Relaxed surfaces of YCu3O4 (Pm-3n)

Miller indices refer to the conventional cell with roughly a = 5.6 Å. A slab's termination, or an adsorbate's site, needn't be the most stable one. Unless it was free, the lattice is the bulk crystal's, which may come from another functional.

A (110) slab (36 Cu, 48 O and 12 Y atoms), relaxed in RPBE with the first 36 atoms held:
96
Lattice="8.0716 0 0 0 11.415 0 0 0 27.4074" pbc="T T F"
Cu 3.027 0 11.686
Cu 1.009 2.854 11.686
Cu 3.027 5.707 11.686
Cu 1.009 8.561 11.686
O 0 1.427 12.695
O 4.036 1.427 12.695
Cu 6.054 1.427 12.695
O 0 4.281 12.695
O 4.036 4.281 12.695
Cu 6.054 4.281 12.695
O 0 7.134 12.695
O 4.036 7.134 12.695
Cu 6.054 7.134 12.695
O 0 9.988 12.695
O 4.036 9.988 12.695
Cu 6.054 9.988 12.695
Cu 1.009 0 13.704
Cu 3.027 2.854 13.704
Cu 1.009 5.707 13.704
Cu 3.027 8.561 13.704
Y 4.036 0 14.713
O 2.018 1.427 14.713
O 6.054 1.427 14.713
Y 0 2.854 14.713
O 2.018 4.281 14.713
O 6.054 4.281 14.713
Y 4.036 5.707 14.713
O 2.018 7.134 14.713
O 6.054 7.134 14.713
Y 0 8.561 14.713
O 2.018 9.988 14.713
O 6.054 9.988 14.713
Cu 7.063 0 15.722
Cu 5.045 2.854 15.722
Cu 7.063 5.707 15.722
Cu 5.045 8.561 15.722
Cu 3.995 2.833 7.462
Cu 0.04 5.728 7.463
Cu 2.018 4.281 8.598
Cu 1.949 1.443 8.658
O 3.866 1.406 8.675
O 0.099 4.289 8.678
O 3.937 4.273 8.676
Cu 2.087 7.119 8.656
O 0.17 7.156 8.676
Cu 2.018 9.987 8.739
O 0.095 1.438 8.791
O 3.941 7.124 8.791
O 0.157 10.002 8.781
O 3.878 9.974 8.782
Cu 7.121 2.845 9.516
Cu 4.985 5.715 9.517
Cu 7.204 8.587 9.532
Cu 4.903 11.389 9.532
Y 7.988 0.007 10.487
O 5.973 1.416 10.541
O 6.052 4.28 10.521
O 6.136 7.145 10.543
Y 4.118 8.554 10.488
Y 4.054 2.846 10.617
Y 8.054 5.716 10.619
O 6.056 9.988 10.563
O 2.05 1.436 10.801
O 2.019 4.281 10.783
O 1.987 7.125 10.804
O 2.017 9.988 10.817
Cu 1.954 7.009 16.746
O 8.037 7.13 16.711
O 3.915 7.236 16.675
O 7.938 9.899 16.699
Cu 1.912 10.028 16.713
O 3.95 10.033 16.67
O 0.178 1.303 16.812
O 4.106 1.4 16.839
O 0.19 4.257 16.802
O 4.171 4.283 16.848
Cu 2.152 1.45 16.853
Cu 2.167 4.199 16.888
Cu 6.847 8.448 17.721
Cu 5.024 5.772 17.766
Cu 4.949 11.263 17.812
Cu 0.114 2.798 18.223
Y 7.943 5.77 18.631
Y 3.672 8.576 18.561
O 5.746 9.714 18.684
O 1.935 9.914 18.659
Y 7.951 11.242 18.688
Y 5.069 2.912 18.762
O 6.085 6.967 18.79
O 5.984 0.948 18.917
O 2.037 6.775 18.868
O 6.894 3.981 19.195
Cu 2.868 5.218 19.454
O 0.72 1.535 19.635
Cu 2.128 2.633 19.875
O 3.605 3.679 20.173

A (110) slab (36 Cu, 48 O and 12 Y atoms), relaxed in RPBE with the first 50 atoms held:
96
Lattice="8.0716 0 0 0 11.415 0 0 0 27.4074" pbc="T T F"
Cu 3.995 2.833 6.212
Cu 0.04 5.728 6.213
Cu 2.018 4.281 7.348
Cu 1.949 1.443 7.408
O 3.866 1.406 7.425
O 0.099 4.289 7.428
O 3.937 4.273 7.426
Cu 2.087 7.119 7.406
O 0.17 7.156 7.426
O 0.095 1.438 7.541
O 3.941 7.124 7.541
O 0.157 10.002 7.531
Cu 2.018 9.987 7.489
O 3.878 9.974 7.532
Cu 7.121 2.845 8.266
Cu 4.985 5.715 8.267
Cu 7.204 8.587 8.282
Cu 4.903 11.389 8.282
Y 7.988 0.007 9.237
Y 4.118 8.554 9.238
O 5.973 1.416 9.291
O 6.052 4.28 9.271
O 6.136 7.145 9.293
O 6.056 9.988 9.313
Y 4.054 2.846 9.367
Y 8.054 5.716 9.369
O 2.019 4.281 9.533
O 2.05 1.436 9.551
O 1.987 7.125 9.554
O 2.017 9.988 9.567
Cu 3.027 0 10.436
Cu 1.009 2.854 10.436
Cu 3.027 5.707 10.436
Cu 1.009 8.561 10.436
O 0 1.427 11.445
O 4.036 1.427 11.445
Cu 6.054 1.427 11.445
O 0 4.281 11.445
O 4.036 4.281 11.445
Cu 6.054 4.281 11.445
O 0 7.134 11.445
O 4.036 7.134 11.445
Cu 6.054 7.134 11.445
O 0 9.988 11.445
O 4.036 9.988 11.445
Cu 6.054 9.988 11.445
Cu 1.009 0 12.454
Cu 3.027 2.854 12.454
Cu 1.009 5.707 12.454
Cu 3.027 8.561 12.454
Y 4.015 0.019 13.444
O 2.052 1.423 13.383
O 2.074 4.288 13.395
Y 4.026 5.729 13.449
O 1.964 7.132 13.43
Y 8.023 8.552 13.439
O 5.998 10.006 13.443
O 6.121 1.44 13.538
O 6.103 4.265 13.532
O 5.999 7.163 13.455
O 1.966 9.989 13.468
Y 0.113 2.835 13.574
Cu 4.96 8.606 14.407
Cu 5.079 2.832 14.501
Cu 7.054 5.678 14.479
Cu 7.075 11.402 14.493
O 8.014 7.099 15.448
O 3.883 7.237 15.393
O 7.905 9.874 15.446
O 3.911 10.041 15.413
Cu 1.927 6.992 15.472
Cu 1.881 10.012 15.456
O 0.245 1.281 15.588
O 4.129 1.386 15.594
O 0.285 4.209 15.596
O 4.199 4.251 15.622
Cu 2.199 1.424 15.66
Cu 2.233 4.171 15.699
Cu 5.032 5.756 16.499
Cu 6.817 8.425 16.453
Cu 4.947 11.243 16.558
Cu 0.184 2.775 17.029
Y 3.647 8.543 17.295
Y 7.95 5.755 17.381
O 5.709 9.681 17.419
O 1.905 9.877 17.403
Y 5.103 2.899 17.543
O 6.074 6.948 17.526
Y 7.967 11.224 17.454
O 2.037 6.736 17.627
O 5.999 0.919 17.663
O 6.933 3.957 17.97
Cu 2.877 5.188 18.234
O 0.741 1.495 18.44
Cu 2.16 2.586 18.692
O 3.631 3.651 18.952

A (110) slab (36 Cu, 48 O and 12 Y atoms), relaxed in RPBE with the first 50 atoms held:
96
Lattice="8.0716 0 0 0 11.415 0 0 0 27.4074" pbc="T T F"
O 3.605 3.679 5.985
Cu 2.128 2.633 6.282
O 0.72 1.535 6.523
Cu 2.868 5.218 6.703
O 6.894 3.981 6.962
O 5.984 0.948 7.24
O 2.037 6.775 7.29
Y 5.069 2.912 7.396
O 6.085 6.967 7.368
Y 7.943 5.77 7.526
O 5.746 9.714 7.473
O 1.935 9.914 7.499
Y 7.951 11.242 7.469
Y 3.672 8.576 7.597
Cu 0.114 2.798 7.935
Cu 4.949 11.263 8.346
Cu 5.024 5.772 8.391
Cu 6.847 8.448 8.437
O 0.178 1.303 9.346
Cu 2.152 1.45 9.304
O 4.106 1.4 9.318
Cu 2.167 4.199 9.269
O 4.171 4.283 9.309
O 0.19 4.257 9.355
Cu 1.954 7.009 9.412
O 8.037 7.13 9.446
Cu 1.912 10.028 9.445
O 3.915 7.236 9.483
O 7.938 9.899 9.459
O 3.95 10.033 9.488
Cu 7.063 0 10.436
Cu 5.045 2.854 10.436
Cu 7.063 5.707 10.436
Cu 5.045 8.561 10.436
Y 4.036 0 11.445
O 2.018 1.427 11.445
O 6.054 1.427 11.445
Y 0 2.854 11.445
O 2.018 4.281 11.445
O 6.054 4.281 11.445
Y 4.036 5.707 11.445
O 2.018 7.134 11.445
O 6.054 7.134 11.445
Y 0 8.561 11.445
O 2.018 9.988 11.445
O 6.054 9.988 11.445
Cu 1.009 0 12.454
Cu 3.027 2.854 12.454
Cu 1.009 5.707 12.454
Cu 3.027 8.561 12.454
O 4.073 1.433 13.437
O 8.041 1.457 13.424
O 8.038 4.263 13.45
O 4.07 7.089 13.419
O 8.034 7.131 13.435
O 4.066 10.027 13.396
O 8.038 9.957 13.402
Cu 6.058 1.423 13.522
O 4.073 4.28 13.454
Cu 6.057 4.277 13.528
Cu 6.051 7.136 13.512
Cu 6.05 9.986 13.504
Cu 1.019 8.567 14.349
Cu 1.027 2.842 14.381
Cu 3.009 5.709 14.378
Cu 3.018 11.407 14.353
O 2.018 9.985 15.247
O 2.053 1.419 15.278
O 2.018 4.277 15.309
O 1.985 7.136 15.267
Y 4.033 2.843 15.534
Y 0.006 5.714 15.532
O 5.977 1.413 15.627
O 6.131 7.142 15.62
O 6.054 9.985 15.59
Y 8.012 0.007 15.665
O 6.055 4.277 15.653
Y 4.093 8.544 15.665
Cu 7.125 2.843 16.64
Cu 4.984 5.711 16.638
Cu 7.2 8.584 16.608
Cu 4.905 11.384 16.611
O 0.108 1.434 17.349
O 3.928 7.12 17.347
O 0.162 9.996 17.346
O 3.872 9.97 17.346
Cu 2.017 9.983 17.389
Cu 1.958 1.435 17.482
O 3.866 1.402 17.456
O 0.109 4.288 17.462
Cu 2.019 4.278 17.543
O 3.93 4.266 17.463
Cu 2.079 7.119 17.484
O 0.171 7.152 17.451
Cu 3.982 2.825 18.682
Cu 0.052 5.73 18.679

A (110) slab with O added as an adsorbate (36 Cu, 49 O and 12 Y atoms), relaxed in RPBE with the first 50 atoms held:
97
Lattice="8.0716 0 0 0 11.415 0 0 0 27.4074" pbc="T T F"
O 3.605 3.679 5.985
Cu 2.128 2.633 6.282
O 0.72 1.535 6.523
Cu 2.868 5.218 6.703
O 6.894 3.981 6.962
O 5.984 0.948 7.24
O 2.037 6.775 7.29
Y 5.069 2.912 7.396
O 6.085 6.967 7.368
Y 7.943 5.77 7.526
O 5.746 9.714 7.473
O 1.935 9.914 7.499
Y 7.951 11.242 7.469
Y 3.672 8.576 7.597
Cu 0.114 2.798 7.935
Cu 4.949 11.263 8.346
Cu 5.024 5.772 8.391
Cu 6.847 8.448 8.437
O 0.178 1.303 9.346
Cu 2.152 1.45 9.304
O 4.106 1.4 9.318
Cu 2.167 4.199 9.269
O 4.171 4.283 9.309
O 0.19 4.257 9.355
Cu 1.954 7.009 9.412
O 8.037 7.13 9.446
Cu 1.912 10.028 9.445
O 3.915 7.236 9.483
O 7.938 9.899 9.459
O 3.95 10.033 9.488
Cu 7.063 0 10.436
Cu 5.045 2.854 10.436
Cu 7.063 5.707 10.436
Cu 5.045 8.561 10.436
Y 4.036 0 11.445
O 2.018 1.427 11.445
O 6.054 1.427 11.445
Y 0 2.854 11.445
O 2.018 4.281 11.445
O 6.054 4.281 11.445
Y 4.036 5.707 11.445
O 2.018 7.134 11.445
O 6.054 7.134 11.445
Y 0 8.561 11.445
O 2.018 9.988 11.445
O 6.054 9.988 11.445
Cu 1.009 0 12.454
Cu 3.027 2.854 12.454
Cu 1.009 5.707 12.454
Cu 3.027 8.561 12.454
O 4.088 1.427 13.429
O 8.055 1.438 13.411
O 4.044 4.313 13.427
O 8.058 4.251 13.368
O 4.032 7.097 13.418
O 8.038 7.135 13.403
O 8.041 9.949 13.424
O 4.063 10.039 13.372
Cu 6.072 1.39 13.523
Cu 6.056 4.218 13.451
Cu 6.022 7.204 13.486
Cu 6.036 9.988 13.537
Cu 1.045 2.828 14.354
Cu 2.947 5.727 14.366
Cu 1.032 8.552 14.365
Cu 3.052 11.398 14.364
O 2.107 1.408 15.278
O 1.984 4.278 15.275
O 1.96 7.13 15.333
O 2.043 9.971 15.264
O 6.118 4.096 15.409
Y 4.073 2.951 15.527
Y 7.861 5.724 15.505
O 6.111 7.274 15.487
O 6.041 1.352 15.609
O 6.033 10.02 15.632
Y 8.052 11.376 15.683
Y 4.073 8.41 15.845
Cu 7.15 2.791 16.518
Cu 4.933 0.03 16.618
Cu 7.16 8.555 16.582
O 0.213 1.461 17.3
O 8.033 4.308 17.344
O 0.169 9.925 17.345
O 3.88 10.051 17.349
Cu 2.076 1.524 17.444
Cu 1.812 4.216 17.41
O 3.639 4.215 17.414
Cu 2.023 9.998 17.398
O 4.016 1.582 17.488
O 7.98 6.956 17.497
Cu 1.786 7.105 17.628
O 3.63 7.244 17.667
Cu 6.993 5.594 18.439
Cu 4.478 5.78 18.399
Cu 4.883 3.02 18.459
O 5.648 4.573 19.242

A (110) slab with OH added as an adsorbate (36 Cu, 1 H, 49 O and 12 Y atoms), relaxed in RPBE with the first 50 atoms held:
98
Lattice="8.0716 0 0 0 11.415 0 0 0 27.4074" pbc="T T F"
O 3.605 3.679 5.985
Cu 2.128 2.633 6.282
O 0.72 1.535 6.523
Cu 2.868 5.218 6.703
O 6.894 3.981 6.962
O 5.984 0.948 7.24
O 2.037 6.775 7.29
Y 5.069 2.912 7.396
O 6.085 6.967 7.368
Y 7.943 5.77 7.526
O 5.746 9.714 7.473
O 1.935 9.914 7.499
Y 7.951 11.242 7.469
Y 3.672 8.576 7.597
Cu 0.114 2.798 7.935
Cu 4.949 11.263 8.346
Cu 5.024 5.772 8.391
Cu 6.847 8.448 8.437
O 0.178 1.303 9.346
Cu 2.152 1.45 9.304
O 4.106 1.4 9.318
Cu 2.167 4.199 9.269
O 4.171 4.283 9.309
O 0.19 4.257 9.355
Cu 1.954 7.009 9.412
O 8.037 7.13 9.446
Cu 1.912 10.028 9.445
O 3.915 7.236 9.483
O 7.938 9.899 9.459
O 3.95 10.033 9.488
Cu 7.063 0 10.436
Cu 5.045 2.854 10.436
Cu 7.063 5.707 10.436
Cu 5.045 8.561 10.436
Y 4.036 0 11.445
O 2.018 1.427 11.445
O 6.054 1.427 11.445
Y 0 2.854 11.445
O 2.018 4.281 11.445
O 6.054 4.281 11.445
Y 4.036 5.707 11.445
O 2.018 7.134 11.445
O 6.054 7.134 11.445
Y 0 8.561 11.445
O 2.018 9.988 11.445
O 6.054 9.988 11.445
Cu 1.009 0 12.454
Cu 3.027 2.854 12.454
Cu 1.009 5.707 12.454
Cu 3.027 8.561 12.454
O 4.091 1.426 13.427
O 8.067 1.446 13.408
O 0.002 4.251 13.377
O 4.057 4.311 13.43
O 4.017 7.097 13.418
O 8.016 7.129 13.404
O 8.037 9.946 13.424
O 4.066 10.031 13.38
Cu 6.082 1.392 13.512
Cu 6.07 4.222 13.454
Cu 6.005 7.204 13.489
Cu 6.039 9.992 13.526
Cu 1.065 2.829 14.362
Cu 2.956 5.718 14.381
Cu 1.013 8.537 14.365
Cu 3.048 11.399 14.356
O 2.033 9.961 15.244
O 2.11 1.402 15.277
O 2.041 4.253 15.298
O 1.927 7.105 15.332
O 6.133 4.096 15.417
Y 4.098 2.935 15.523
Y 7.847 5.741 15.531
O 6.06 7.281 15.486
O 6.066 1.357 15.591
O 6.019 10.034 15.624
Y 8.066 11.353 15.676
Y 4.02 8.499 15.789
Cu 7.186 2.778 16.497
Cu 4.96 0.044 16.588
Cu 7.099 8.55 16.602
O 0.223 1.437 17.308
O 0.01 4.276 17.319
O 3.874 10.132 17.318
Cu 2.089 1.455 17.435
Cu 1.868 4.136 17.429
O 0.152 9.911 17.35
Cu 2.014 10.038 17.425
O 4.034 1.517 17.469
O 3.757 4.059 17.515
O 7.839 6.929 17.542
Cu 1.629 7.27 17.681
O 3.468 7.596 17.746
Cu 3.817 5.843 17.809
Cu 4.963 2.815 18.533
Cu 7.018 5.475 18.515
O 6.019 4.115 19.523
H 6.663 3.668 20.097

A (110) slab (36 Cu, 48 O and 12 Y atoms), relaxed in RPBE with the first 50 atoms held:
96
Lattice="8.0716 0 0 0 11.415 0 0 0 27.4074" pbc="T T F"
O 3.605 3.679 5.985
Cu 2.128 2.633 6.282
O 0.72 1.535 6.523
Cu 2.868 5.218 6.703
O 6.894 3.981 6.962
O 5.984 0.948 7.24
O 2.037 6.775 7.29
Y 5.069 2.912 7.396
O 6.085 6.967 7.368
Y 7.943 5.77 7.526
O 5.746 9.714 7.473
O 1.935 9.914 7.499
Y 7.951 11.242 7.469
Y 3.672 8.576 7.597
Cu 0.114 2.798 7.935
Cu 4.949 11.263 8.346
Cu 5.024 5.772 8.391
Cu 6.847 8.448 8.437
O 0.178 1.303 9.346
Cu 2.152 1.45 9.304
O 4.106 1.4 9.318
Cu 2.167 4.199 9.269
O 4.171 4.283 9.309
O 0.19 4.257 9.355
Cu 1.954 7.009 9.412
O 8.037 7.13 9.446
Cu 1.912 10.028 9.445
O 3.915 7.236 9.483
O 7.938 9.899 9.459
O 3.95 10.033 9.488
Cu 7.063 0 10.436
Cu 5.045 2.854 10.436
Cu 7.063 5.707 10.436
Cu 5.045 8.561 10.436
Y 4.036 0 11.445
O 2.018 1.427 11.445
O 6.054 1.427 11.445
Y 0 2.854 11.445
O 2.018 4.281 11.445
O 6.054 4.281 11.445
Y 4.036 5.707 11.445
O 2.018 7.134 11.445
O 6.054 7.134 11.445
Y 0 8.561 11.445
O 2.018 9.988 11.445
O 6.054 9.988 11.445
Cu 1.009 0 12.454
Cu 3.027 2.854 12.454
Cu 1.009 5.707 12.454
Cu 3.027 8.561 12.454
O 4.083 1.439 13.442
O 8.059 1.456 13.421
O 4.034 4.303 13.434
O 8.048 4.257 13.383
O 4.043 7.085 13.416
O 8.054 7.133 13.411
O 8.043 9.949 13.41
O 4.072 10.035 13.381
Cu 6.071 1.404 13.517
Cu 6.047 4.232 13.472
Cu 6.036 7.196 13.482
Cu 6.049 9.991 13.513
Cu 1.051 8.555 14.348
Cu 3.041 11.407 14.348
Cu 1.037 2.863 14.376
Cu 2.965 5.719 14.38
O 2.033 9.988 15.231
O 2.079 1.418 15.266
O 1.997 4.295 15.346
O 2.028 7.148 15.32
O 6.05 4.123 15.436
Y 4.003 2.927 15.529
O 6.113 7.301 15.479
Y -0.001 0.011 15.645
O 6.041 1.347 15.587
Y 7.89 5.75 15.576
O 6.057 10.018 15.607
Y 4.088 8.451 15.773
Cu 7.177 8.604 16.533
Cu 7.07 2.792 16.574
Cu 4.951 11.405 16.56
O 0.196 1.459 17.315
O 8.043 7.117 17.344
O 0.157 9.975 17.331
O 3.88 10.061 17.306
Cu 2.061 1.418 17.444
O 4.004 1.428 17.401
Cu 2.019 10.017 17.378
O 7.894 4.354 17.454
Cu 1.81 7.303 17.566
O 3.539 3.921 17.706
Cu 1.671 4.136 17.675
O 3.682 7.442 17.733
Cu 3.889 5.677 17.932
Cu 6.281 4.991 18.224
Cu 4.988 2.836 18.391

A (110) slab with O2H added as an adsorbate (36 Cu, 1 H, 50 O and 12 Y atoms), relaxed in RPBE with the first 50 atoms held:
99
Lattice="8.0716 0 0 0 11.415 0 0 0 27.4074" pbc="T T F"
O 3.605 3.679 5.985
Cu 2.128 2.633 6.282
O 0.72 1.535 6.523
Cu 2.868 5.218 6.703
O 6.894 3.981 6.962
O 5.984 0.948 7.24
O 2.037 6.775 7.29
Y 5.069 2.912 7.396
O 6.085 6.967 7.368
Y 7.943 5.77 7.526
O 5.746 9.714 7.473
O 1.935 9.914 7.499
Y 7.951 11.242 7.469
Y 3.672 8.576 7.597
Cu 0.114 2.798 7.935
Cu 4.949 11.263 8.346
Cu 5.024 5.772 8.391
Cu 6.847 8.448 8.437
O 0.178 1.303 9.346
Cu 2.152 1.45 9.304
O 4.106 1.4 9.318
Cu 2.167 4.199 9.269
O 4.171 4.283 9.309
O 0.19 4.257 9.355
Cu 1.954 7.009 9.412
O 8.037 7.13 9.446
Cu 1.912 10.028 9.445
O 3.915 7.236 9.483
O 7.938 9.899 9.459
O 3.95 10.033 9.488
Cu 7.063 0 10.436
Cu 5.045 2.854 10.436
Cu 7.063 5.707 10.436
Cu 5.045 8.561 10.436
Y 4.036 0 11.445
O 2.018 1.427 11.445
O 6.054 1.427 11.445
Y 0 2.854 11.445
O 2.018 4.281 11.445
O 6.054 4.281 11.445
Y 4.036 5.707 11.445
O 2.018 7.134 11.445
O 6.054 7.134 11.445
Y 0 8.561 11.445
O 2.018 9.988 11.445
O 6.054 9.988 11.445
Cu 1.009 0 12.454
Cu 3.027 2.854 12.454
Cu 1.009 5.707 12.454
Cu 3.027 8.561 12.454
O 4.081 1.427 13.434
O 8.045 1.447 13.421
O 4.067 4.292 13.431
O 8.041 4.252 13.432
O 4.063 7.097 13.41
O 8.027 7.139 13.425
O 4.069 10.024 13.401
O 8.038 9.959 13.408
Cu 6.068 1.418 13.529
Cu 6.054 4.275 13.509
Cu 6.04 7.146 13.511
Cu 6.051 9.987 13.521
Cu 1.034 2.83 14.374
Cu 3.004 5.717 14.367
Cu 1.016 8.57 14.352
Cu 3.028 11.403 14.359
O 2.069 1.408 15.282
O 2.021 4.274 15.287
O 1.973 7.141 15.271
O 2.023 9.982 15.256
Y 4.039 2.85 15.531
Y 8.068 5.706 15.514
O 6.008 1.419 15.638
O 6.037 4.276 15.596
O 6.099 7.145 15.611
O 6.054 9.985 15.619
Y 4.084 8.56 15.707
Y 8.023 11.409 15.696
Cu 4.911 0.02 16.639
Cu 7.145 2.867 16.634
Cu 4.943 5.686 16.598
Cu 7.202 8.54 16.617
O 0.155 1.465 17.336
O 3.903 4.228 17.44
O 0.104 4.348 17.407
O 3.883 7.081 17.36
O 0.167 9.955 17.352
Cu 2.017 9.981 17.413
O 3.869 10.011 17.359
Cu 1.997 1.512 17.488
O 3.9 1.545 17.48
Cu 2.002 4.281 17.473
O 0.124 7.022 17.462
Cu 2.03 7.049 17.488
Cu 7.254 5.76 18.525
Cu 4.702 2.796 18.636
H 4.986 5.463 19.541
O 5.878 5.136 19.775
O 5.641 3.656 19.978

A (110) slab with O2H added as an adsorbate (36 Cu, 1 H, 50 O and 12 Y atoms), relaxed in RPBE with the first 50 atoms held:
99
Lattice="8.0716 0 0 0 11.415 0 0 0 27.4074" pbc="T T F"
O 3.605 3.679 5.985
Cu 2.128 2.633 6.282
O 0.72 1.535 6.523
Cu 2.868 5.218 6.703
O 6.894 3.981 6.962
O 5.984 0.948 7.24
O 2.037 6.775 7.29
Y 5.069 2.912 7.396
O 6.085 6.967 7.368
Y 7.943 5.77 7.526
O 5.746 9.714 7.473
O 1.935 9.914 7.499
Y 7.951 11.242 7.469
Y 3.672 8.576 7.597
Cu 0.114 2.798 7.935
Cu 4.949 11.263 8.346
Cu 5.024 5.772 8.391
Cu 6.847 8.448 8.437
O 0.178 1.303 9.346
Cu 2.152 1.45 9.304
O 4.106 1.4 9.318
Cu 2.167 4.199 9.269
O 4.171 4.283 9.309
O 0.19 4.257 9.355
Cu 1.954 7.009 9.412
O 8.037 7.13 9.446
Cu 1.912 10.028 9.445
O 3.915 7.236 9.483
O 7.938 9.899 9.459
O 3.95 10.033 9.488
Cu 7.063 0 10.436
Cu 5.045 2.854 10.436
Cu 7.063 5.707 10.436
Cu 5.045 8.561 10.436
Y 4.036 0 11.445
O 2.018 1.427 11.445
O 6.054 1.427 11.445
Y 0 2.854 11.445
O 2.018 4.281 11.445
O 6.054 4.281 11.445
Y 4.036 5.707 11.445
O 2.018 7.134 11.445
O 6.054 7.134 11.445
Y 0 8.561 11.445
O 2.018 9.988 11.445
O 6.054 9.988 11.445
Cu 1.009 0 12.454
Cu 3.027 2.854 12.454
Cu 1.009 5.707 12.454
Cu 3.027 8.561 12.454
O 4.093 1.424 13.431
O 8.055 1.442 13.42
O 8.04 4.249 13.421
O 4.061 4.296 13.426
O 4.056 7.102 13.407
O 8.019 7.142 13.431
O 4.07 10.025 13.407
O 8.038 9.959 13.411
Cu 6.08 1.41 13.528
Cu 6.053 4.279 13.498
Cu 6.029 7.157 13.513
Cu 6.052 9.988 13.531
Cu 1.037 2.827 14.37
Cu 2.994 5.73 14.366
Cu 1.011 8.574 14.359
Cu 3.037 11.408 14.362
O 2.103 1.419 15.289
O 2.003 4.284 15.267
O 1.954 7.148 15.284
O 2.023 9.991 15.26
Y 4.049 2.847 15.507
Y 8.054 5.717 15.502
O 6.028 1.419 15.64
O 6.042 4.29 15.559
O 6.079 7.157 15.62
O 6.056 9.99 15.638
Y 4.068 8.606 15.734
Y 8.045 11.382 15.716
Cu 7.163 2.835 16.599
Cu 4.931 5.735 16.564
Cu 4.926 0.06 16.68
Cu 7.187 8.522 16.655
O 0.212 1.456 17.332
O 3.867 4.289 17.338
O 0.102 4.301 17.368
Cu 1.987 4.285 17.412
O 3.853 7.111 17.373
O 0.169 9.932 17.377
O 3.868 10.057 17.386
Cu 2.062 1.544 17.51
O 3.986 1.635 17.545
O 0.075 6.963 17.512
Cu 1.991 7.041 17.507
Cu 2.018 9.993 17.462
Cu 4.885 3.048 18.502
Cu 7.19 5.625 18.493
O 5.959 4.431 19.4
H 4.531 5.742 19.552
O 5.037 5.252 20.237

A (211) slab with C added as an adsorbate (1 C, 48 Cu, 64 O and 16 Y atoms), relaxed in RPBE with the first 88 atoms held:
129
Lattice="8.0716 0 0 0 19.7713 0 0 0 24.6203" pbc="T T F"
O 6.134 2.311 6.583
O 1.938 7.254 6.583
O 6.134 12.196 6.583
O 1.938 17.139 6.583
Cu 4.973 0.875 6.988
Cu 3.099 5.818 6.988
Cu 4.973 10.761 6.988
Cu 3.099 15.703 6.988
Cu 5.999 4.096 7.432
Cu 2.073 9.038 7.432
Cu 5.999 13.981 7.432
Cu 2.073 18.924 7.432
O 4.005 4.228 7.59
O 8.004 4.151 7.612
O 0.067 9.094 7.612
O 4.067 9.171 7.59
O 8.004 14.037 7.612
O 4.005 14.114 7.59
O 0.067 18.98 7.612
O 4.067 19.057 7.59
Y 7.899 1.631 7.713
Y 0.173 6.574 7.713
Y 7.899 11.516 7.713
Y 0.173 16.459 7.713
Cu 3.117 2.538 7.944
Cu 4.955 7.481 7.944
Cu 3.117 12.424 7.944
Cu 4.955 17.367 7.944
O 2.074 0.968 8.394
O 5.997 5.911 8.394
O 2.074 10.854 8.394
O 5.997 15.797 8.394
O 6.088 0.784 8.891
O 1.983 5.727 8.891
O 6.088 10.67 8.891
O 1.983 15.613 8.891
Cu 1.009 4.119 9.313
Cu 7.063 9.062 9.313
Cu 1.009 14.005 9.313
Cu 7.063 18.948 9.313
Y 4.036 0 9.895
O 0 2.471 9.895
O 4.036 2.471 9.895
Cu 6.054 2.471 9.895
Y 4.036 4.943 9.895
O 0 7.414 9.895
Cu 2.018 7.414 9.895
O 4.036 7.414 9.895
Y 4.036 9.886 9.895
O 0 12.357 9.895
O 4.036 12.357 9.895
Cu 6.054 12.357 9.895
Y 4.036 14.828 9.895
O 0 17.3 9.895
Cu 2.018 17.3 9.895
O 4.036 17.3 9.895
Cu 1.009 0.824 10.478
Cu 7.063 5.767 10.478
Cu 1.009 10.709 10.478
Cu 7.063 15.652 10.478
O 2.018 4.119 11.06
O 6.054 4.119 11.06
O 2.018 9.062 11.06
O 6.054 9.062 11.06
O 2.018 14.005 11.06
O 6.054 14.005 11.06
O 2.018 18.948 11.06
O 6.054 18.948 11.06
Cu 3.027 2.471 11.643
Cu 5.045 7.414 11.643
Cu 3.027 12.357 11.643
Cu 5.045 17.3 11.643
O 0 0.824 12.225
O 4.036 0.824 12.225
Cu 6.054 0.824 12.225
Y 0 3.295 12.225
O 0 5.767 12.225
Cu 2.018 5.767 12.225
O 4.036 5.767 12.225
Y 0 8.238 12.225
O 0 10.709 12.225
O 4.036 10.709 12.225
Cu 6.054 10.709 12.225
Y 0 13.181 12.225
O 0 15.652 12.225
Cu 2.018 15.652 12.225
O 4.036 15.652 12.225
Y 0 18.124 12.225
Cu 4.996 4.124 12.832
Cu 3.078 9.086 12.809
Cu 4.989 14.032 12.799
Cu 3.001 19.021 12.811
O 2.081 7.476 13.224
O 6 12.428 13.211
O 2.088 17.352 13.197
O 5.995 2.492 13.261
O 6.082 17.161 13.347
O 2.031 2.432 13.628
O 6.118 7.284 13.723
O 1.954 12.233 13.695
Cu 1.001 0.872 14.108
Cu 7.164 5.716 14.175
Cu 0.921 10.663 14.163
Cu 7.182 15.71 14.175
Y 3.869 6.619 14.419
Y 4.227 11.577 14.415
Y 3.914 16.698 14.425
Y 4.263 1.547 14.478
O 8.069 4.029 14.514
O 3.98 4.169 14.543
O 0.037 8.969 14.526
O 4.128 9.055 14.523
O 3.978 13.936 14.5
O 8.053 13.935 14.528
O 0.224 18.952 14.467
O 3.891 19.015 14.548
Cu 1.992 4.185 14.667
Cu 6.124 9.105 14.688
Cu 1.994 14.066 14.671
Cu 0.939 7.384 15.132
Cu 7.156 12.345 15.128
Cu 0.905 17.25 15.145
Cu 7.163 2.478 15.185
C 7.023 17.184 15.429
O 6.004 10.9 15.528
O 2.169 15.862 15.519
Cu 6.484 18.965 15.472
O 2.093 5.955 15.551
O 6.016 1.065 15.706
